Relaxed structures: amorphous As50Ge15Se35

A learned potential made each cell by melting and quenching, and DFT then relaxed it at 0 K.

A cell of the glass, with its volume free (As50Ge15Se35), relaxed in r2SCAN+rVV10:
100
Lattice="14.1724 0 0 0 14.1724 0 0 0 14.1724" pbc="T T T"
As 9.323 3.576 0.345
Ge 2.461 8.202 0.308
Se 13.419 9.85 0.311
As 14.142 0.903 0.549
As 3.582 2.362 0.54
As 7.315 6.587 0.489
Se 8.863 13.081 0.97
As 2.155 14.036 1.21
As 0.158 7.855 1.282
Ge 7.047 0.415 1.426
As 5.884 4.838 1.546
Se 4.205 9.029 1.642
Se 7.518 9.55 1.666
Se 5.378 12.982 1.998
As 12.7 4.3 2.09
Ge 3.579 5.417 2.253
Se 12.449 12.75 2.307
Ge 7.45 11.802 2.393
Se 1.958 11.946 2.403
As 13.657 2.064 2.712
As 11.271 7.336 2.652
Se 3.022 3.14 2.776
As 11.558 0.698 2.973
Se 7.523 1.729 3.344
Se 10.943 9.614 3.399
As 10.789 3.868 3.678
As 9.456 5.957 3.708
As 2.857 7.132 3.778
Ge 0.108 12.313 3.802
Se 5.029 6.575 4.646
As 12.741 7.015 4.644
As 0.386 10.066 4.717
As 7.761 11.91 4.815
Ge 6.884 0.107 4.996
Se 5.616 10.85 5.036
Ge 12.198 0.253 5.288
As 12.334 9.335 5.4
Se 0.403 14.089 5.362
As 4.473 0.093 5.495
As 12.345 3.888 5.738
As 1.765 5.149 5.652
Ge 10.556 6.737 5.813
Se 11.196 12.413 6.07
Se 5.561 3.381 6.346
Se 7.227 7.84 6.289
Ge 4.105 5.267 6.443
As 9.362 8.922 6.449
As 2.841 8.693 6.645
As 1.688 10.886 6.683
Se 11.461 1.891 6.787
As 0.83 7.208 6.769
As 4.713 12.201 6.811
Se 8.111 0.946 6.897
Se 1.168 3.431 7.388
Se 10.961 5.007 7.371
As 4.454 1.548 7.477
As 6.815 12.445 8.137
Ge 11.998 12.637 8.327
Ge 6.748 7.138 8.507
As 6.531 0.713 8.658
As 4.537 6.111 8.738
Se 9.57 9.486 8.794
As 13.587 0.262 8.893
As 0.851 10.553 9.024
As 3.24 8.165 9.076
Se 12.667 10.464 9.096
As 1.047 6.998 9.23
Se 8.235 5.444 9.252
Ge 1.424 4.566 9.41
Se 10.218 13.331 9.737
Ge 7.419 9.141 9.774
Se 5.838 10.938 9.815
Se 3.313 13.428 9.838
Ge 0.985 12.84 9.989
Se 11.08 2.73 10.436
As 11.946 0.456 10.827
Se 8.799 2.302 10.84
Se 3.216 3.676 10.764
Se 13.87 3.778 10.879
Se 11.291 6.353 11.169
Ge 8.936 6.366 11.339
As 1.451 2.197 11.567
As 3.669 0.325 11.983
As 8.208 8.612 12.024
As 13.937 8.947 12.3
Se 2.195 9.132 12.319
Se 0.45 12.684 12.328
Se 5.967 13.779 12.333
As 6.039 7.808 12.915
As 7.883 4.852 12.991
As 9.086 1.519 13.093
As 13.908 6.626 13.308
As 2.651 12.658 13.331
As 6.64 1.621 13.489
As 4.683 4.337 13.605
As 11.463 6.447 13.583
As 1.269 2.893 13.935
As 11.715 3.985 13.987
Se 2.69 5.748 14.076
As 5.808 9.937 14.169

A cell of the glass, with its volume free (As50Ge15Se35), relaxed in r2SCAN+rVV10:
100
Lattice="13.97 0 0 0 13.97 0 0 0 13.97" pbc="T T T"
Se 0.208 7.201 0.073
Se 2.966 13.048 0.478
As 11.08 1.485 0.822
Ge 6.489 5.107 0.79
Se 9.608 7.57 0.903
As 8.664 4.165 1.563
Se 3.009 9.354 1.593
Ge 7.059 9.564 1.595
As 9.525 13.676 1.587
Ge 10.724 9.499 1.673
Se 4.448 2.446 1.803
As 13.113 9.463 2.273
Se 5.854 11.601 2.419
Se 5.369 6.437 2.451
Se 12.815 11.836 2.557
As 7.562 0.821 2.707
As 2.01 13.091 2.682
As 11.746 5.6 2.873
As 9.334 6.222 2.9
As 3.01 3.897 3.108
As 1.961 10.618 3.382
As 9.349 10.467 3.545
As 7.696 3.151 3.6
As 11.274 3.282 3.677
Se 0.263 1.448 3.959
Se 3.767 13.943 4.116
As 5.004 4.823 4.262
Ge 7.223 11.747 4.33
Ge 11.395 11.597 4.466
Ge 2.493 1.94 4.595
As 13.661 8.608 4.563
As 6.892 8.462 4.849
Se 7.638 0.01 4.956
As 0.509 5.359 5.07
As 12.306 6.569 5.102
As 9.368 8.529 5.092
Se 3.599 10.343 5.114
Ge 13.212 3.233 5.168
Se 9.463 3.546 5.212
Se 11.265 13.744 5.446
Se 3.978 6.337 5.771
As 0.396 11.915 6.02
As 12.565 10.195 6.112
As 6.702 10.439 6.357
Ge 6.095 6.993 6.678
As 9.116 10.22 6.941
Se 2.84 2.113 6.958
As 2.12 10.403 7.053
Se 12.797 2.611 7.426
Se 1.021 5.642 7.434
As 7.581 5.224 7.596
Se 9.617 6.542 7.583
As 11.208 12.916 7.724
Ge 1.039 3.299 7.948
As 13.724 13.301 8.027
Se 3.438 12.142 8.078
Se 10.101 0.962 8.498
Se 5.53 8.067 8.725
As 12.905 8.121 8.735
As 9.041 8.571 8.818
Se 6.197 0.812 9.354
Se 8.326 11.637 9.635
As 12.433 5.836 9.694
As 11.193 9.587 9.662
As 6.822 6.111 9.764
Se 0.012 11.686 9.824
Ge 8.373 0.055 9.933
Se 4.912 4.61 9.89
Ge 2.355 12.028 10.192
Se 1.633 3.235 10.257
Se 8.531 3.703 10.348
As 0.778 8.515 10.333
As 0.84 6.033 10.442
Ge 6.392 2.873 10.579
Se 2.969 0.144 11.133
As 12.593 0.507 11.306
As 11.828 2.852 11.374
As 7.17 10.34 11.43
Ge 0.937 1.303 11.53
Se 10.972 6.268 11.518
As 3.5 10.255 11.533
Se 5.331 11.808 11.904
As 11.042 8.699 11.954
As 9.537 0.037 12.065
Ge 13.491 8.775 12.391
Se 5.831 2.036 12.767
As 9.811 2.38 12.794
As 0.97 5.293 12.798
Se 7.331 6.441 12.941
Se 3.873 7.456 13.293
As 5.944 8.38 13.282
Se 0.079 10.928 13.296
As 13.011 3.806 13.371
As 8.242 11.011 13.641
Ge 2.439 10.815 13.743
As 10.661 11.023 13.744
As 7.815 13.466 13.743
As 12.908 0.16 13.782
As 4.623 3.847 13.784
As 0.647 2.014 13.894

A cell of the glass, with its volume free (As50Ge15Se35), relaxed in r2SCAN+rVV10:
100
Lattice="13.9884 0 0 0 13.9884 0 0 0 13.9884" pbc="T T T"
As 7.965 4.11 0.029
As 13.127 8.815 0.043
As 12.001 10.983 0.174
As 12.222 0.157 0.327
Se 2.552 7.923 0.325
As 5.932 6.651 0.514
As 3.629 12.444 0.683
As 12.085 3.969 0.892
As 0.064 5.525 1.118
As 13.545 2.014 1.274
Se 8.985 12.161 1.392
Se 9.435 7.48 1.636
As 5.548 9.835 1.594
As 13.412 12.405 1.667
Se 2.473 0.27 1.799
As 10.303 0.1 2.036
As 7.294 2.743 1.976
Se 4.951 3.44 2.046
As 10.675 10.562 2.262
As 3.308 10.596 2.378
As 5.602 7.653 2.771
Ge 4.194 1.397 3.03
As 1.181 4.388 3.049
Se 8.671 4.378 3.107
Se 6.032 13.932 3.315
Ge 7.933 8.028 3.457
Se 13.801 9.733 3.549
As 11.634 12.5 3.457
Se 11.799 2.39 3.934
Se 11.939 6.305 4.054
As 1.982 6.468 4.166
As 4.481 11.629 4.303
Se 8.123 10.254 4.407
Ge 13.153 4.306 4.454
Ge 13.827 7.681 4.596
Se 0.35 13.342 4.993
Se 8.78 0.929 5.17
Se 3.195 1.605 5.161
Ge 8.538 3.299 5.21
Ge 2.718 13.22 5.343
Se 8.521 6.949 5.477
Ge 6.493 0.364 5.748
Se 6.333 3.949 5.774
Se 4.274 9.64 5.751
As 13.561 11.375 6.1
As 11.551 2.103 6.327
As 2.365 5.252 6.294
As 8.021 9.087 6.533
As 13.726 3.241 6.626
Se 10.106 4.007 6.839
Se 13.607 8.107 6.956
As 6.983 12.225 6.975
Se 4.164 6.659 7.07
Ge 4.758 11.269 7.442
As 6.458 2.293 7.473
Se 10.22 9.648 7.461
Se 1.426 10.862 7.557
As 2.854 12.798 7.752
Ge 0.754 6.274 7.914
Ge 12.575 12.749 8.131
Se 10.366 13.75 8.15
Se 0.174 0.64 8.374
Se 4.329 2.726 8.472
As 12.973 4.632 8.509
Ge 4.786 5.088 8.728
As 10.398 7.68 8.869
As 7.203 13.601 9.029
Se 7.115 5.432 9.143
Se 4.988 10.323 9.627
As 9.251 12.332 9.727
Se 12.485 8.343 9.915
As 0.546 3.578 10.133
Ge 1.66 6.764 10.225
Se 12.763 11.945 10.464
Ge 5.678 12.407 10.542
As 8.713 8.432 10.585
Ge 0.14 13.868 10.61
Se 3.591 5.434 10.75
Se 1.803 9.097 10.689
As 2.206 12.534 11.077
Se 4.025 0.051 11.298
As 8.03 1.957 11.336
As 6.628 5.744 11.474
As 13.184 2.144 11.648
As 0.151 5.467 11.699
Se 10.037 13.462 11.767
Se 10.065 9.812 12.032
As 8.907 6.445 12.129
As 11.644 8.002 12.176
As 6.28 3.42 12.387
As 11.424 3.823 12.476
Se 6.855 11.767 12.466
Ge 1.275 9.472 13.012
As 8.008 13.922 12.954
As 1.011 2.166 13.285
As 9.572 2.342 13.272
As 1.498 11.974 13.41
As 1.668 4.596 13.45
As 4.72 8.61 13.537
As 7.935 8.015 13.84

A cell of the glass, with its volume free (As50Ge15Se35), relaxed in r2SCAN+rVV10:
100
Lattice="14.0943 0 0 0 14.0943 0 0 0 14.0943" pbc="T T T"
Se 0.785 0.487 0.19
As 8.11 7.623 0.177
As 2.802 11.742 0.196
As 8.905 12.11 0.216
As 11.363 5.815 0.286
Ge 6.433 4.344 0.382
As 11.074 2.399 0.62
Ge 0.177 9.162 0.564
As 5.976 10.46 0.787
Se 0.497 11.483 0.817
Se 0.718 4.125 0.853
Se 1.889 7.732 0.893
As 11.534 0.177 1.598
Se 4.38 4.491 1.646
As 9.414 6.277 1.738
As 6.34 8.204 1.778
Se 8.221 4.198 1.973
As 3.809 10.382 1.955
As 3.894 0.382 2.104
As 12.989 6.52 2.109
Se 12.325 8.85 2.062
Se 9.204 10.558 2.076
As 7.304 0.015 2.467
As 1.427 0.412 2.515
Ge 0.873 2.813 2.958
As 9.693 0.178 3.281
Se 12.668 2.595 3.53
As 4.057 12.386 3.461
Se 12.393 12.01 3.58
As 6.714 2.021 3.828
As 10.023 11.899 3.942
As 6.49 12.292 3.957
As 4.246 1.858 4.094
Se 11.799 6.221 4.204
Se 1.174 10.08 4.245
Ge 12.836 9.757 4.473
Se 1.456 4.389 4.671
Ge 13.162 4.45 4.942
As 3.766 0.212 5.869
As 7.681 1.296 5.923
As 1.54 8.384 5.915
As 0.543 0.486 6.123
Se 9.057 7.46 6.143
As 6.103 13.506 6.137
Se 5.858 5.016 6.164
Se 12.25 0.648 6.34
Se 5.356 9.797 6.259
As 0.227 12.152 6.828
Se 12.297 4.147 7.098
Ge 3.182 9.672 7.203
Ge 7.654 5.996 7.352
As 6.565 3.004 7.464
As 3.663 2.034 7.615
As 14.036 9.363 7.557
Se 8.651 10.993 7.68
As 12.393 7.5 7.813
Ge 6.278 11.446 7.763
Se 2.431 11.858 7.827
Se 8.739 3.974 7.985
Ge 8.991 8.671 8.22
As 1.312 1.393 8.28
Ge 0.122 3.587 8.41
Se 1.614 5.427 8.366
Se 9.787 0.265 8.685
As 12.177 0.451 8.727
Se 13.097 12.314 8.966
Se 7.186 7.458 9.212
Se 3.384 8.432 9.228
Ge 0.011 6.827 9.448
Se 4.371 0.64 9.488
As 6.787 0.798 9.501
As 11.136 8.71 9.573
As 1.102 9.02 9.78
Se 5.597 4.4 10.244
As 12.656 3.54 10.349
As 6.045 11.109 10.285
As 9.626 12.544 10.463
Ge 3.284 3.534 10.667
As 10.749 6.687 11.046
Ge 6.938 2.683 11.086
Se 3.967 11.995 11.075
As 7.314 13.047 11.215
As 13.053 5.748 11.396
Se 0.214 2.302 11.609
Se 9.164 3.329 11.652
As 11.037 13.994 11.949
Se 2.708 5.577 12.127
As 3.017 10.135 12.394
Se 13.203 8.871 12.523
Se 8.743 10.654 12.453
As 3.638 1.952 12.719
As 5.287 9.323 12.773
As 6.732 6.166 12.875
As 9.493 1.433 13.116
As 11.023 8.039 13.157
Se 5.995 2.082 13.324
Ge 13.46 2.352 13.81
Ge 2.965 4.022 13.846
As 11.295 12.529 13.91
As 4.797 7.272 14.07

A cell of the glass, with its volume free (As50Ge15Se35), relaxed in r2SCAN+rVV10:
100
Lattice="14.0858 0 0 0 14.0858 0 0 0 14.0858" pbc="T T T"
Ge 3.586 9.745 0.012
As 11.915 5.203 0.159
As 4.585 3.125 0.397
As 3.806 5.453 0.579
As 5.911 6.773 0.676
As 0.981 3.466 0.841
Se 1.581 10.615 0.821
Se 6.982 3.269 0.912
Se 0.958 14.037 0.914
Se 9.64 11.724 1.006
As 8.919 14.061 0.973
As 7.591 10.444 1.088
Se 8.808 8.37 1.329
As 4.987 8.759 1.775
Se 0.97 7.354 2.066
Se 12.292 5.698 2.513
Se 11.951 2.22 2.801
Ge 3.17 7.607 2.94
As 13.707 3.838 3.017
As 3.514 5.205 2.994
Se 4.696 1.431 3.23
Ge 6.493 3.045 3.227
As 0.295 8.762 3.924
Se 14.067 11.798 4.031
Se 10.598 13.311 3.973
As 5.713 5.209 4.054
Se 9.31 6.243 4.132
Se 11.026 9.451 4.204
As 8.463 2.094 4.388
Se 7.615 11.321 4.514
Ge 12.18 0.829 4.704
Ge 11.869 11.535 4.902
As 7.587 7.66 4.999
As 2.571 8.802 4.965
Se 0.217 13.921 5.116
Se 4.288 12.326 5.16
Ge 5.069 0.681 5.412
Ge 9.281 4.27 5.491
Ge 9.065 9.641 5.528
As 2.282 4.487 5.609
As 13.65 7.049 5.588
As 5.723 10.417 5.684
As 11.708 4.066 6.028
As 4.749 4.384 6.176
Se 7.168 1.336 6.29
As 1.907 6.843 6.355
Se 11.623 1.805 6.814
Se 3.283 1.067 6.934
As 4.844 6.702 7.042
Se 11.699 11.87 7.265
Se 7.89 4.635 7.402
As 7.326 6.968 7.383
Ge 3.253 12.784 7.363
As 13.183 8.641 7.468
As 1.166 11.525 7.529
As 8.106 12.374 7.545
As 9.754 10.552 7.798
Se 1.427 4.006 7.863
As 11.161 7.266 7.867
As 6.343 10.741 8.125
As 12.057 4.994 8.314
As 2.597 9.627 8.351
As 3.497 3.86 9.097
As 0.897 7.968 9.111
As 4.808 12.363 9.229
Se 4.206 6.191 9.306
As 10.203 3.988 9.599
Se 0.831 0.508 9.71
Se 7.16 1.247 9.826
Ge 8.426 13.3 9.792
Se 10.723 14.003 9.911
Ge 1.127 12.196 9.961
As 10.609 8.005 10.149
As 9.005 6.096 10.341
As 3.226 10.868 10.419
As 13.031 11.135 10.615
As 0.11 9.026 11.194
Se 6.676 8.773 11.255
Se 11.722 3.306 11.368
As 2.486 3.973 11.364
As 12.586 7.162 11.352
Ge 1.675 1.611 11.689
Ge 10.36 1.376 11.762
As 7.969 1.95 11.948
Se 3.854 0.684 12.036
As 4.693 2.955 12.005
As 8.595 12.21 11.977
As 5.374 7.042 12.34
Se 3.208 8.049 12.426
Se 8.808 5.822 12.733
Ge 6.855 10.618 12.756
Se 12.791 11.916 12.836
As 9.585 8.084 13.171
Ge 1.132 12.357 13.18
As 7.328 13.969 13.153
Se 4.773 11.674 13.325
Se 0.149 5.209 13.538
As 14.068 1.599 13.632
As 11.951 7.638 13.717
Se 10.922 0.813 14.014

A cell of the glass, with its volume free (As50Ge15Se35), relaxed in r2SCAN+rVV10:
100
Lattice="14.159 0 0 0 14.159 0 0 0 14.159" pbc="T T T"
As 7.924 4.22 0.094
Ge 3.396 11.931 0.119
Se 9.58 2.505 0.172
As 3.997 4.088 0.701
Se 0.058 7.961 0.819
Se 7.877 13.486 0.823
As 6.045 2.748 0.912
Se 10.682 10.885 1.003
Se 7.883 8.37 1.278
Se 4.464 13.79 1.272
Se 1.64 11.404 1.687
Se 3.823 8.031 1.998
As 8.986 1.05 2.077
Se 11.053 5.991 2.145
Ge 1.678 9.057 2.177
As 12.234 8.082 2.286
As 8.672 10.452 2.269
Ge 8.185 4.234 2.944
As 6.947 2.015 3.073
As 0.545 5.064 3.126
Se 6.068 5.484 3.178
Ge 6.898 7.692 3.314
As 4.677 11.216 3.44
As 13.038 3.358 3.899
Ge 13.671 7.118 4.017
As 4.809 8.774 4.096
As 10.088 9.516 4.139
Ge 11.329 5.071 4.397
As 13.842 12.084 4.446
Se 1.127 8.784 4.514
As 2.473 5.021 4.692
Se 8.248 12.81 4.669
As 1.851 13.229 4.855
Se 8.618 7.828 4.972
As 12.218 13.919 5.027
Ge 5.901 12.399 5.19
As 9.144 4.552 5.31
Se 4.837 0.402 5.423
As 3.067 11.074 5.386
As 2.001 2.757 5.559
Se 12.268 6.713 5.863
As 9.317 11.074 5.943
As 13.836 3.2 6.2
As 10.05 2.527 6.485
Se 5.5 6.443 6.519
As 13.21 10.745 6.461
As 7.746 1.74 6.625
As 11.301 12.363 6.734
As 1.836 5.942 6.932
As 13.147 0.932 7.008
Se 4.915 11.2 7.001
Ge 1.048 13.761 7.097
As 3.638 7.647 7.408
Se 4.921 3.348 7.626
Ge 4.615 0.957 7.764
As 2.525 3.703 7.817
As 7.918 13.684 7.83
As 7.365 6.683 7.999
Se 0.404 11.719 8.178
As 8.574 3.379 8.31
As 10.04 0.35 8.821
Se 2.507 0.498 8.788
As 7.192 9.028 8.796
Se 10.313 6.991 8.928
Se 6.105 0.043 9.386
As 12.163 3.718 9.669
Se 0.787 8.51 9.734
Se 3.985 7.196 9.765
As 9.495 9.108 9.86
As 6.328 7.175 10.184
As 8.778 1.841 10.262
As 10.974 12.826 10.381
As 1.749 4.754 10.537
Ge 11.753 5.981 10.527
As 3.562 11.656 10.463
Se 14.145 0.908 11.086
Ge 14.057 3.294 11.169
As 3.624 3.364 11.339
Ge 13.621 7.337 11.344
Ge 1.933 9.98 11.26
As 10.708 2.806 11.44
Se 5.538 10.96 11.587
Ge 11.849 0.613 11.666
Se 9.019 12.573 11.735
Se 8.593 8.689 12.035
Se 12.275 9.205 12.042
Se 6.724 3.691 12.066
Se 0.437 11.637 12.137
As 2.44 12.994 12.246
As 4.849 5.086 12.646
Se 10.744 5.788 12.683
As 1.088 5.928 12.693
Se 2.956 8.662 12.991
As 10.552 8.102 13.332
Se 13.928 4.048 13.445
As 5.188 0.985 13.499
As 2.991 2.22 13.487
As 4.853 10.002 13.672
Ge 9.893 12.777 13.931
Se 11.856 14.093 13.983
